Relaxed structures from a DFT study of an N dangling bond (backed by three Ga) near the interface of Si3N4 on the polar faces of Al0.25Ga0.75N

They can include metastable forms and reference structures, such as a clean host or a free molecule. Learned potentials proposed many of the starting structures, and made any amorphous part.

A reaction's end (Al20Ga55H23N146Si50), relaxed in r2SCAN:
294
Lattice="11.4786 0 0 -0.4415 11.4701 0 -0.3003 -0.2072 23.7841" pbc="T T T"
H 7.259 10.308 0.002
N 10.193 1.204 0.462
N 0.044 6.631 0.545
N 9.169 4.416 0.68
N 6.984 1.98 0.784
N 3.824 2.705 0.839
N 0.744 3.522 0.837
N 6.082 5.02 0.78
N 2.12 8.896 0.843
N 10.558 9.678 0.818
N 4.305 11.072 0.775
N 1.632 0.414 0.943
N 8.305 7.365 0.93
N 5.22 8.04 0.949
N 3.096 5.798 0.95
N 7.464 10.414 0.988
Ga 8.738 2.497 1.235
Al 0.4 1.677 1.348
Ga 10.144 7.857 1.338
Al 9.244 10.966 1.3
Ga 6.536 0.272 1.417
Ga 3.356 0.884 1.439
Ga 5.679 3.177 1.41
Ga 10.948 4.873 1.4
Ga 1.79 7.046 1.379
Al 0.831 10.185 1.408
Ga 2.572 4.091 1.459
Ga 7.828 5.564 1.456
Al 4.753 6.262 1.464
Ga 6.979 8.628 1.542
Ga 3.888 9.334 1.511
N 8.786 2.515 3.247
N 9.221 10.937 3.222
N 0.354 1.753 3.266
N 10.961 4.845 3.312
N 10.1 7.84 3.295
N 0.855 10.074 3.321
N 6.524 0.203 3.366
N 3.487 0.95 3.384
N 5.656 3.316 3.363
N 2.571 4.053 3.406
N 7.819 5.544 3.375
N 4.818 6.323 3.382
N 1.733 7.111 3.375
N 6.945 8.61 3.449
N 3.889 9.322 3.433
Ga 1.678 0.443 3.917
Ga 10.093 1.24 3.936
Ga 6.996 2.009 3.93
Al 3.036 5.825 3.93
Ga 10.541 9.65 3.927
Ga 3.896 2.749 3.991
Ga 0.799 3.514 3.965
Ga 9.199 4.283 3.952
Al 6.082 5.052 3.981
Ga -0.036 6.607 3.994
Ga 8.329 7.341 3.979
Al 5.211 8.076 4.015
Al 2.13 8.855 4.001
Ga 7.452 10.432 3.966
Ga 4.342 11.143 4.037
N 1.69 0.459 5.891
N 10.094 1.226 5.89
N 6.985 1.955 5.901
N 3.891 2.748 5.932
N 0.771 3.542 5.92
N 9.25 4.298 5.901
N 6.103 5.04 5.864
N 2.994 5.841 5.854
N -0.034 6.557 5.944
N 8.333 7.358 5.913
N 5.189 8.128 5.894
N 2.159 8.851 5.901
N 10.532 9.651 5.879
N 7.419 10.454 5.918
N 4.367 11.129 5.987
Al 6.545 0.212 6.532
Ga 8.759 2.497 6.512
Ga 5.667 3.256 6.535
Ga 2.566 4.049 6.525
Al 10.98 4.8 6.523
Ga 7.871 5.555 6.498
Ga 4.771 6.318 6.52
Al 1.718 7.094 6.495
Ga 10.111 7.873 6.532
Ga 6.974 8.642 6.505
Al 3.89 9.364 6.524
Ga 9.208 10.915 6.541
Ga 3.449 0.962 6.564
Ga 0.381 1.736 6.557
Ga 0.827 10.145 6.55
N 6.535 0.215 8.435
N 10.991 4.79 8.418
N 7.825 5.553 8.433
N 1.724 7.095 8.383
N 6.944 8.625 8.448
N 3.92 9.328 8.413
N 3.42 1 8.527
N 0.416 1.699 8.529
N 8.756 2.501 8.454
N 5.63 3.282 8.492
N 2.609 4.005 8.485
N 4.826 6.315 8.478
N 10.105 7.911 8.473
N 0.844 10.191 8.523
N 9.21 10.914 8.492
Ga 9.198 4.311 9.029
Ga -0.04 6.602 9.027
Ga 8.314 7.359 9.015
Al 5.221 8.09 9.03
Ga 10.086 1.235 9.11
Ga 6.98 1.997 9.093
Al 3.897 2.755 9.104
Ga 0.84 3.516 9.134
Al 6.106 5.032 9.051
Ga 3.019 5.814 9.091
Ga 2.152 8.857 9.113
Ga 7.427 10.408 9.084
Ga 4.308 11.133 9.066
Al 1.716 0.453 9.171
Ga 10.557 9.693 9.19
N 6.128 5.002 10.944
N -0.017 6.643 10.949
N 8.343 7.382 10.923
N 5.21 8.088 10.916
N 3.902 2.764 11.002
N 9.194 4.314 10.952
N 2.965 5.842 11.037
N 7.43 10.412 11.045
N 4.262 11.05 11.006
N 1.686 0.455 11.095
N 10.068 1.296 11.054
N 7.039 1.981 11.063
N 0.817 3.496 11.133
N 2.179 8.806 11.08
N 10.557 9.755 11.208
Ga 10.966 4.867 11.527
Ga 6.464 0.168 11.589
Al 8.786 2.58 11.579
Ga 5.669 3.23 11.63
Ga 7.86 5.621 11.583
Ga 4.783 6.274 11.555
Ga 10.098 7.901 11.601
Ga 6.983 8.597 11.562
Al 3.928 9.269 11.607
Ga 3.475 0.969 11.712
Al 0.351 1.708 11.655
Al 1.67 7.071 11.675
Ga 2.604 4.058 11.782
Ga 9.13 11.026 11.757
Ga 0.943 10.117 11.868
H 0.224 1.512 13.233
H 3.722 1.127 13.289
N 6.094 0.012 13.42
N 8.941 2.949 13.385
N 6.98 8.286 13.449
N 10.793 5.204 13.453
N 8.074 5.774 13.498
N 5.007 6.114 13.452
N 1.395 7.153 13.547
N 9.992 7.821 13.494
N 4.058 8.697 13.555
N 5.576 3.146 13.724
N 2.953 4.278 13.654
N 9.023 0 13.801
N 1.575 9.833 13.812
H 6.55 3.397 13.939
H -0.017 4.538 13.872
Si 9.147 4.569 13.935
H 4.261 9.631 13.949
Si 8.396 7.419 14.005
Si 5.489 7.622 14.042
Si -0.213 6.845 14.114
Si 4.556 4.66 14.209
H 0.441 2.656 14.293
Si 2.383 8.346 14.314
Si 5.605 1.348 14.445
H 9.322 10.976 14.353
Si 6.957 11.188 14.481
Si 8.839 1.726 14.564
N 0.551 3.393 15.004
N 7.261 1.389 15.142
Si 2.174 3.901 15.116
Si 0.897 10.61 15.104
N 1.528 0.812 15.367
N 10.671 10.657 15.526
N 9.201 4.326 15.604
N 3.373 2.744 15.705
N 8.466 7.861 15.712
N 4.659 0.47 15.767
N 10.095 1.842 15.766
N 5.689 7.659 15.754
N 6.588 10.182 15.785
N 4.712 4.843 15.941
N -0.381 6.797 15.867
Si 10.615 3.463 16.028
N 2.806 8.051 16.004
Si -0.097 0.817 16.128
Si 3.024 1.183 16.137
H 9.04 5.12 16.21
N 1.953 5.257 16.239
Si 7.037 8.594 16.29
Si 9.808 7.592 16.747
Si 4.37 7.934 16.746
N 1.286 10.031 16.746
Si 4.542 3.352 16.835
Si 5.268 10.871 16.775
H 6.431 2.078 16.924
Si 3.444 5.399 17.049
Si 0.506 5.756 16.999
Si -0.366 10.209 17.146
Si 2.508 9.171 17.449
N 4.244 9.582 17.382
N 11.075 4.216 17.469
N 5.703 2.379 17.579
H 6.808 6.074 17.734
N 2.59 1.357 17.783
N 10.303 8.926 17.788
N -0.141 0.328 17.855
N 9.403 6.439 17.94
N 4.054 6.706 17.948
N 6.853 0.132 18.025
N 7.091 8.778 18.002
N 3.494 4.011 18.05
H 2.029 0.622 18.187
N 0.62 6.749 18.435
H 8.739 2.153 18.504
Si 7.939 6.017 18.674
Si 7.378 10.373 18.722
Si 2.674 2.736 18.787
Si 10.062 3.897 18.91
Si 5.915 1.29 19.007
N 9.64 2.218 18.972
N 8.358 4.45 19.218
Si 10.583 6.512 19.213
N 2.108 8.854 19.187
Si 10.362 0.698 19.268
N 8.983 10.684 19.347
Si 10.12 9.309 19.494
Si 6.511 8.144 19.565
Si 4.278 6.286 19.67
N 4.984 -0.057 19.806
N 1.309 3.034 19.827
Si 1.612 7.274 19.794
N 10.938 4.984 19.934
N 3.824 2.296 19.96
N 5.421 4.906 20.019
N 2.571 5.867 20.132
N 7.521 6.903 20.124
N 4.901 7.936 20.108
N 6.408 2.487 20.234
N 9.938 7.775 20.154
N 6.649 9.772 20.166
Si 7.101 4.065 20.302
N 2.144 0.322 20.363
Si 1.724 10.067 20.434
Si 1.134 4.661 20.471
N -0.022 9.901 20.452
Si 3.776 0.741 20.648
Si 4.894 3.366 20.608
Si 4.799 9.752 20.651
Si 1.127 1.6 20.905
N 10.985 0.954 20.99
H -0.383 10.707 20.975
Si 8.741 7.435 21.318
N 0.719 7.379 21.424
H 0.177 8.243 21.381
N 3.153 9.872 21.525
Si 7.305 10.166 21.742
N 8.357 0.358 21.975
N 7.325 4.356 22.047
N 8.355 8.886 22.116
N 0.78 4.837 22.185
N 9.548 6.062 22.223
N 5.558 10.182 22.249
N 4.055 0.925 22.332
H 7.542 0.911 22.263
N 4.5 3.591 22.268
Si 9.805 1.289 22.36
N 1.656 2.294 22.399
N 10.101 3.063 22.375
H 5.22 6.002 22.384
H 6.071 7.294 22.407
Si -0.154 6.253 22.506
H 6.503 7.875 22.572
Si 8.946 4.434 22.691
Si 5.721 4.701 22.817
Si 4.06 10.821 22.808
Si 3.406 2.388 22.904
Si 0.366 3.36 22.897
H 1.901 8.668 23.606
H 10.183 9.441 23.577
H 7.967 7.255 23.701
H 4.939 7.89 23.715

A reaction's end (Al20Ga55H23N146Si50), relaxed in r2SCAN:
294
Lattice="11.4786 0 0 -0.4415 11.4701 0 -0.3003 -0.2072 23.7841" pbc="T T T"
N 10.195 1.192 0.457
N 0.062 6.617 0.545
N 9.172 4.393 0.69
N 6.987 1.973 0.781
N 3.829 2.707 0.833
N 0.754 3.516 0.838
N 6.1 5.021 0.768
N 2.128 8.892 0.846
N 10.579 9.675 0.818
N 4.303 11.072 0.77
N 1.637 0.404 0.948
N 3.11 5.797 0.948
N 8.325 7.356 0.93
N 5.251 8.033 0.901
N 7.481 10.404 0.962
Ga 8.738 2.492 1.241
Al 0.407 1.673 1.345
Ga 10.165 7.829 1.328
Al 9.256 10.976 1.307
Ga 6.54 0.266 1.409
Ga 3.36 0.89 1.438
Ga 5.686 3.182 1.393
Ga 10.953 4.862 1.399
Al 4.772 6.259 1.447
Ga 1.801 7.039 1.377
Al 0.858 10.183 1.445
Ga 2.581 4.091 1.458
Ga 7.84 5.553 1.469
Ga 6.996 8.615 1.532
Ga 3.908 9.322 1.489
N 8.79 2.506 3.25
N 9.228 10.929 3.218
N 0.357 1.748 3.264
N 10.965 4.839 3.312
N 10.108 7.838 3.285
N 0.866 10.072 3.34
N 6.53 0.195 3.357
N 3.492 0.948 3.383
N 5.661 3.314 3.353
N 2.576 4.05 3.405
N 7.826 5.535 3.385
N 4.828 6.322 3.37
N 1.739 7.107 3.374
N 6.952 8.606 3.439
N 3.901 9.313 3.415
Ga 1.685 0.445 3.925
Ga 10.098 1.235 3.938
Ga 6.996 2.005 3.925
Al 3.044 5.822 3.925
Ga 10.548 9.643 3.93
Ga 3.903 2.748 3.987
Ga 0.804 3.512 3.965
Ga 9.205 4.275 3.956
Al 6.085 5.048 3.978
Ga -0.03 6.602 3.992
Ga 8.336 7.336 3.973
Al 5.219 8.071 4.01
Al 2.143 8.848 4.001
Ga 7.455 10.426 3.963
Ga 4.346 11.137 4.029
N 2.996 5.839 5.85
N 1.69 0.457 5.893
N 10.094 1.221 5.89
N 6.984 1.952 5.897
N 3.892 2.746 5.929
N 0.771 3.539 5.919
N 9.251 4.293 5.903
N 6.102 5.037 5.861
N -0.033 6.554 5.941
N 8.334 7.356 5.909
N 5.19 8.125 5.889
N 2.163 8.847 5.899
N 10.533 9.647 5.879
N 7.42 10.451 5.914
N 4.367 11.124 5.98
Al 6.545 0.208 6.529
Ga 8.758 2.493 6.512
Ga 5.666 3.253 6.534
Ga 2.566 4.046 6.523
Al 10.98 4.797 6.524
Ga 7.871 5.553 6.496
Ga 4.771 6.316 6.519
Al 1.719 7.091 6.494
Ga 10.111 7.869 6.533
Ga 6.975 8.639 6.503
Al 3.892 9.361 6.524
Ga 0.829 10.141 6.55
Ga 9.208 10.912 6.542
Ga 3.451 0.96 6.563
Ga 0.381 1.734 6.56
N 6.531 0.213 8.432
N 10.986 4.788 8.418
N 7.821 5.551 8.431
N 1.719 7.094 8.382
N 6.939 8.623 8.446
N 3.916 9.327 8.412
N 3.415 0.999 8.524
N 0.41 1.698 8.529
N 8.751 2.499 8.453
N 5.624 3.281 8.491
N 2.604 4.004 8.483
N 4.821 6.314 8.476
N 10.1 7.909 8.473
N 0.839 10.189 8.521
N 9.206 10.912 8.492
Ga 9.193 4.31 9.03
Al 6.101 5.03 9.05
Ga -0.045 6.6 9.029
Ga 8.308 7.357 9.015
Al 5.215 8.089 9.03
Ga 10.08 1.233 9.112
Ga 6.974 1.996 9.092
Al 3.891 2.755 9.104
Ga 0.834 3.515 9.135
Ga 3.013 5.812 9.091
Ga 2.146 8.856 9.115
Ga 7.421 10.406 9.084
Ga 4.302 11.132 9.064
Al 1.71 0.451 9.171
Ga 10.553 9.691 9.192
N 6.118 5.002 10.942
N 8.333 7.382 10.922
N 5.199 8.089 10.915
N 3.891 2.766 11.002
N 9.184 4.314 10.952
N 2.953 5.841 11.036
N -0.028 6.642 10.95
N 7.419 10.412 11.044
N 4.25 11.05 11.002
N 1.676 0.453 11.094
N 10.058 1.296 11.054
N 7.029 1.983 11.062
N 0.805 3.494 11.133
N 2.167 8.807 11.083
N 10.547 9.755 11.209
Ga 10.956 4.868 11.532
Ga 6.452 0.17 11.584
Al 8.776 2.58 11.581
Ga 5.658 3.232 11.631
Ga 7.85 5.621 11.584
Ga 4.771 6.273 11.552
Ga 10.087 7.9 11.604
Ga 6.972 8.597 11.563
Al 3.916 9.269 11.607
Ga 3.464 0.969 11.71
Al 0.341 1.706 11.657
Al 1.658 7.071 11.679
Ga 2.589 4.058 11.784
Ga 9.119 11.026 11.759
Ga 0.93 10.117 11.876
H 0.217 1.504 13.233
H 3.703 1.129 13.288
N 6.071 0.02 13.411
N 8.932 2.949 13.386
N 4.987 6.114 13.449
N 6.962 8.283 13.448
N 10.778 5.206 13.457
N 8.059 5.773 13.499
N 1.377 7.152 13.548
N 9.976 7.822 13.495
N 4.036 8.7 13.554
N 5.551 3.151 13.724
N 2.924 4.287 13.658
N 9.004 0.001 13.801
N 1.542 9.831 13.827
H 6.521 3.404 13.947
H -0.034 4.538 13.879
Si 9.133 4.569 13.937
Si 8.38 7.419 14.009
Si 5.468 7.623 14.037
H 4.24 9.633 13.951
Si -0.23 6.847 14.122
Si 4.527 4.665 14.209
H 0.426 2.645 14.299
Si 2.361 8.346 14.318
Si 5.579 1.352 14.44
H 9.294 10.971 14.36
Si 6.933 11.197 14.473
Si 8.82 1.727 14.568
N 0.527 3.389 15.003
N 7.237 1.395 15.136
Si 2.143 3.91 15.123
Si 0.855 10.59 15.127
N 1.489 0.794 15.386
N 9.184 4.321 15.604
N 10.631 10.635 15.561
N 3.335 2.742 15.702
N 5.664 7.662 15.746
N 8.447 7.867 15.714
N 4.629 0.471 15.758
N 10.071 1.834 15.776
N 6.556 10.188 15.768
N 4.674 4.844 15.939
N -0.402 6.808 15.874
Si 10.597 3.456 16.031
N 2.783 8.047 16.006
Si 2.991 1.179 16.136
Si -0.133 0.797 16.152
H 9.03 5.116 16.211
N 1.916 5.262 16.255
Si 7.011 8.603 16.272
Si 4.348 7.935 16.742
Si 4.505 3.352 16.83
Si 9.784 7.593 16.762
N 1.245 10.008 16.765
Si 5.239 10.872 16.764
H 6.398 2.08 16.917
Si 0.463 5.76 17.021
Si 3.413 5.403 17.055
Si -0.402 10.19 17.189
N 4.217 9.583 17.378
N 11.052 4.207 17.471
Si 2.483 9.165 17.457
N 5.667 2.379 17.569
H 6.817 5.999 17.585
N 2.575 1.349 17.788
N 10.258 8.911 17.837
N -0.165 0.318 17.878
N 9.389 6.426 17.936
N 4.041 6.708 17.95
N 6.82 0.138 18.015
N 7.04 8.801 17.977
N 3.465 4.008 18.05
H 2.01 0.616 18.189
H 8.711 2.142 18.529
N 0.558 6.75 18.465
Si 7.894 5.986 18.588
Si 7.347 10.38 18.707
Si 2.646 2.732 18.787
Si 10.037 3.888 18.907
Si 5.881 1.289 18.995
N 9.617 2.208 18.986
N 8.33 4.435 19.184
N 2.084 8.849 19.195
Si 10.333 0.684 19.281
Si 10.512 6.516 19.267
N 8.939 10.683 19.362
Si 6.458 8.149 19.521
Si 10.035 9.262 19.557
Si 4.254 6.286 19.674
N 4.946 -0.061 19.797
N 1.275 3.019 19.821
Si 1.577 7.266 19.792
N 10.908 4.966 19.94
N 3.786 2.303 19.976
N 5.399 4.904 20.018
N 7.433 6.875 19.99
N 2.547 5.863 20.117
N 4.862 7.952 20.115
N 6.375 2.481 20.218
N 9.793 7.734 20.239
N 6.618 9.774 20.153
Si 7.091 4.052 20.287
N 2.111 0.308 20.363
Si 1.679 10.052 20.441
Si 1.108 4.649 20.46
N -0.069 9.869 20.473
Si 3.743 0.741 20.642
Si 4.872 3.371 20.608
Si 4.743 9.741 20.642
Si 1.104 1.591 20.907
N 10.962 0.935 21.001
H -0.426 10.682 20.991
Si 8.504 7.265 21.406
N 0.687 7.364 21.408
H 0.115 8.209 21.362
N 3.113 9.873 21.538
Si 7.199 10.308 21.698
N 8.292 0.456 21.968
N 7.347 4.305 22.03
N 8.343 9.057 22.031
N 0.808 4.822 22.182
N 9.599 5.992 22.233
N 5.513 10.203 22.235
N 4.043 0.94 22.322
H 7.506 1.046 22.266
N 4.502 3.63 22.272
H 7.383 6.892 22.35
Si 9.796 1.302 22.359
N 1.654 2.281 22.397
N 10.119 3.051 22.388
H 5.384 6.105 22.39
Si -0.149 6.222 22.493
Si 8.964 4.407 22.695
Si 5.758 4.742 22.793
Si 4.018 10.835 22.803
Si 3.409 2.41 22.894
Si 0.378 3.354 22.897
H 8.717 9.084 22.969
H 1.894 8.672 23.608
H 10.42 9.507 23.588
H 7.878 7.102 23.687
H 4.976 7.868 23.663
H 6.936 10.093 23.768

A reaction's end (Al20Ga55H23N146Si50), relaxed in HSE06:
294
Lattice="11.4786 0 0 -0.4415 11.4701 0 -0.3003 -0.2072 23.7841" pbc="T T T"
H 7.283 10.301 0.006
N 10.195 1.205 0.462
N 0.042 6.631 0.539
N 9.17 4.416 0.678
N 6.987 1.979 0.805
N 3.826 2.704 0.837
N 0.747 3.523 0.834
N 6.083 5.018 0.778
N 10.559 9.678 0.828
N 4.307 11.067 0.768
N 8.307 7.366 0.933
N 2.119 8.897 0.852
N 1.634 0.412 0.959
N 3.095 5.799 0.971
N 5.223 8.038 0.959
N 7.468 10.411 0.993
Ga 8.741 2.497 1.238
Ga 10.144 7.857 1.342
Al 9.248 10.967 1.31
Ga 6.539 0.267 1.418
Ga 3.362 0.883 1.438
Al 0.403 1.677 1.351
Ga 5.679 3.179 1.411
Ga 10.95 4.873 1.395
Ga 1.787 7.048 1.382
Al 0.832 10.186 1.423
Ga 2.574 4.087 1.461
Ga 7.828 5.564 1.455
Al 4.755 6.26 1.471
Ga 3.889 9.332 1.513
Ga 6.981 8.626 1.551
N 8.79 2.514 3.25
N 9.222 10.936 3.231
N 0.354 1.754 3.27
N 10.961 4.845 3.309
N 10.1 7.838 3.3
N 0.856 10.073 3.331
N 6.525 0.2 3.368
N 3.491 0.95 3.385
N 5.657 3.316 3.365
N 2.571 4.049 3.408
N 7.821 5.542 3.375
N 4.822 6.321 3.388
N 1.73 7.11 3.378
N 3.891 9.322 3.435
N 6.948 8.61 3.457
Ga 1.683 0.444 3.915
Ga 10.095 1.24 3.938
Ga 6.997 2.007 3.928
Al 3.037 5.824 3.926
Ga 10.542 9.647 3.932
Ga 3.898 2.749 3.993
Ga 0.798 3.517 3.966
Ga 9.201 4.283 3.953
Al 6.084 5.05 3.984
Ga -0.036 6.605 3.997
Ga 8.329 7.338 3.983
Al 5.212 8.075 4.019
Al 2.133 8.852 4.004
Ga 7.451 10.432 3.971
Ga 4.344 11.142 4.04
N 1.692 0.458 5.891
N 10.095 1.224 5.892
N 6.987 1.954 5.901
N 3.892 2.747 5.934
N 0.771 3.541 5.92
N 9.25 4.296 5.903
N 6.105 5.038 5.867
N 2.995 5.839 5.853
N -0.034 6.555 5.946
N 8.333 7.357 5.918
N 5.19 8.126 5.897
N 2.16 8.849 5.904
N 10.532 9.649 5.883
N 7.421 10.452 5.922
N 4.367 11.128 5.989
Al 6.547 0.21 6.534
Ga 8.76 2.495 6.513
Ga 5.666 3.253 6.535
Ga 2.566 4.048 6.524
Al 10.981 4.798 6.525
Ga 7.872 5.554 6.501
Ga 4.771 6.316 6.518
Al 1.719 7.09 6.494
Ga 10.111 7.871 6.535
Ga 6.974 8.641 6.507
Al 3.892 9.362 6.525
Ga 0.828 10.145 6.549
Ga 9.209 10.914 6.544
Ga 3.45 0.961 6.566
Ga 0.382 1.734 6.556
N 6.536 0.214 8.437
N 10.99 4.787 8.42
N 7.826 5.55 8.435
N 1.725 7.092 8.383
N 3.921 9.326 8.415
N 3.421 0.998 8.527
N 0.415 1.698 8.527
N 8.756 2.499 8.454
N 5.63 3.28 8.492
N 2.61 4.005 8.484
N 4.825 6.312 8.476
N 10.104 7.908 8.476
N 6.945 8.624 8.45
N 0.844 10.188 8.521
N 9.21 10.912 8.495
Ga 9.198 4.307 9.029
Ga -0.04 6.6 9.026
Ga 8.312 7.357 9.017
Al 5.221 8.087 9.029
Ga 10.086 1.233 9.109
Ga 6.98 1.996 9.092
Al 3.896 2.755 9.103
Ga 0.842 3.513 9.131
Al 6.105 5.03 9.052
Ga 3.02 5.812 9.091
Ga 2.153 8.855 9.109
Ga 7.426 10.406 9.086
Ga 4.309 11.131 9.065
Al 1.715 0.451 9.167
Ga 10.558 9.691 9.191
N 6.127 4.998 10.945
N -0.019 6.64 10.949
N 8.341 7.379 10.925
N 5.211 8.083 10.917
N 3.902 2.763 11.002
N 9.195 4.312 10.952
N 2.964 5.84 11.037
N 7.43 10.409 11.049
N 4.264 11.045 11.005
N 1.685 0.45 11.09
N 10.067 1.294 11.051
N 7.037 1.979 11.062
N 0.819 3.495 11.127
N 2.176 8.805 11.076
N 10.556 9.753 11.209
Ga 10.967 4.864 11.526
Ga 6.464 0.167 11.592
Al 0.352 1.707 11.646
Al 8.786 2.578 11.577
Ga 5.668 3.227 11.627
Ga 7.86 5.618 11.582
Ga 4.782 6.27 11.556
Ga 10.097 7.898 11.602
Ga 6.982 8.594 11.564
Al 3.925 9.263 11.6
Ga 3.474 0.964 11.704
Al 1.668 7.07 11.675
Ga 2.603 4.056 11.78
Ga 9.13 11.026 11.754
Ga 0.941 10.115 11.864
H 0.233 1.509 13.224
H 3.707 1.121 13.286
N 6.097 0.028 13.425
N 8.943 2.948 13.382
N 10.796 5.199 13.453
N 8.076 5.767 13.495
N 5.009 6.103 13.453
N 1.388 7.157 13.547
N 9.987 7.812 13.494
N 6.976 8.275 13.451
N 4.054 8.687 13.553
N 5.572 3.14 13.731
N 2.95 4.28 13.656
N 9.021 0.007 13.806
N 1.572 9.833 13.811
H 6.542 3.396 13.943
H -0.018 4.535 13.876
Si 9.153 4.566 13.929
H 4.26 9.62 13.943
Si 8.392 7.409 14.005
Si 5.485 7.613 14.04
Si -0.219 6.84 14.113
Si 4.549 4.653 14.213
H 0.45 2.654 14.306
Si 2.379 8.348 14.312
H 9.319 10.986 14.358
Si 5.613 1.358 14.454
Si 6.957 11.199 14.486
Si 8.844 1.729 14.566
N 0.556 3.393 15.01
N 7.265 1.394 15.149
Si 2.176 3.909 15.121
Si 0.901 10.61 15.105
N 1.533 0.812 15.371
N 10.677 10.662 15.525
N 9.205 4.32 15.597
N 3.373 2.751 15.705
N 8.462 7.857 15.711
N 4.663 0.483 15.768
N 10.104 1.844 15.763
N 5.686 7.66 15.751
N 6.587 10.186 15.784
N 4.7 4.844 15.944
N -0.388 6.793 15.864
Si 10.618 3.465 16.026
N 2.805 8.053 16.003
Si -0.09 0.819 16.128
Si 3.027 1.19 16.138
H 9.039 5.11 16.204
N 1.946 5.259 16.247
Si 7.033 8.597 16.283
Si 9.805 7.59 16.745
Si 4.37 7.939 16.743
N 1.285 10.031 16.744
Si 4.534 3.355 16.838
Si 5.269 10.876 16.773
H 6.417 2.07 16.924
Si 0.493 5.757 17
Si 3.437 5.403 17.051
Si -0.366 10.211 17.144
Si 2.508 9.17 17.441
N 4.24 9.586 17.371
N 11.067 4.223 17.467
N 5.692 2.375 17.577
H 6.806 6.083 17.738
N 2.586 1.367 17.781
N 10.3 8.926 17.781
N -0.141 0.328 17.852
N 9.404 6.439 17.941
N 4.05 6.711 17.946
N 6.84 0.136 18.024
N 7.086 8.784 17.997
N 3.495 4.016 18.057
H 2.024 0.633 18.182
N 0.615 6.752 18.431
H 8.735 2.161 18.535
Si 7.941 6.022 18.676
Si 7.371 10.378 18.715
Si 2.679 2.737 18.791
Si 10.062 3.906 18.907
Si 5.899 1.297 19.006
N 9.649 2.226 18.971
N 8.36 4.455 19.221
Si 10.583 6.518 19.215
N 2.11 8.854 19.179
Si 10.366 0.701 19.266
N 8.98 10.689 19.337
Si 10.116 9.314 19.483
Si 6.509 8.147 19.559
Si 4.276 6.291 19.665
N 4.985 -0.056 19.805
N 1.318 3.041 19.831
Si 1.608 7.275 19.785
N 10.942 4.989 19.932
N 3.834 2.288 19.956
N 5.419 4.911 20.027
N 2.568 5.873 20.127
N 7.518 6.906 20.122
N 4.901 7.942 20.099
N 6.407 2.497 20.226
N 9.93 7.783 20.151
N 6.648 9.775 20.16
Si 7.097 4.076 20.301
N 2.142 0.326 20.355
N -0.02 9.905 20.434
Si 1.725 10.07 20.42
Si 1.136 4.669 20.469
Si 3.775 0.733 20.65
Si 4.896 3.365 20.608
Si 4.8 9.759 20.643
Si 1.131 1.606 20.902
N 10.989 0.956 20.989
H -0.379 10.711 20.957
Si 8.734 7.437 21.314
N 0.707 7.374 21.405
H 0.16 8.233 21.352
N 3.156 9.888 21.51
Si 7.304 10.165 21.736
N 8.366 0.35 21.98
N 7.326 4.355 22.046
N 8.342 8.879 22.118
H 7.551 0.908 22.249
N 0.778 4.838 22.183
N 9.544 6.062 22.219
N 5.558 10.186 22.238
N 4.051 0.925 22.332
N 4.502 3.588 22.267
Si 9.812 1.286 22.364
N 1.657 2.296 22.398
N 10.103 3.061 22.38
H 5.221 6 22.386
H 6.049 7.313 22.397
Si -0.161 6.25 22.496
H 6.484 7.891 22.566
Si 8.947 4.433 22.691
Si 5.724 4.698 22.813
Si 4.063 10.823 22.8
Si 3.406 2.388 22.901
Si 0.365 3.36 22.895
H 1.892 8.678 23.617
H 10.189 9.448 23.59
H 7.968 7.262 23.706
H 4.952 7.878 23.726
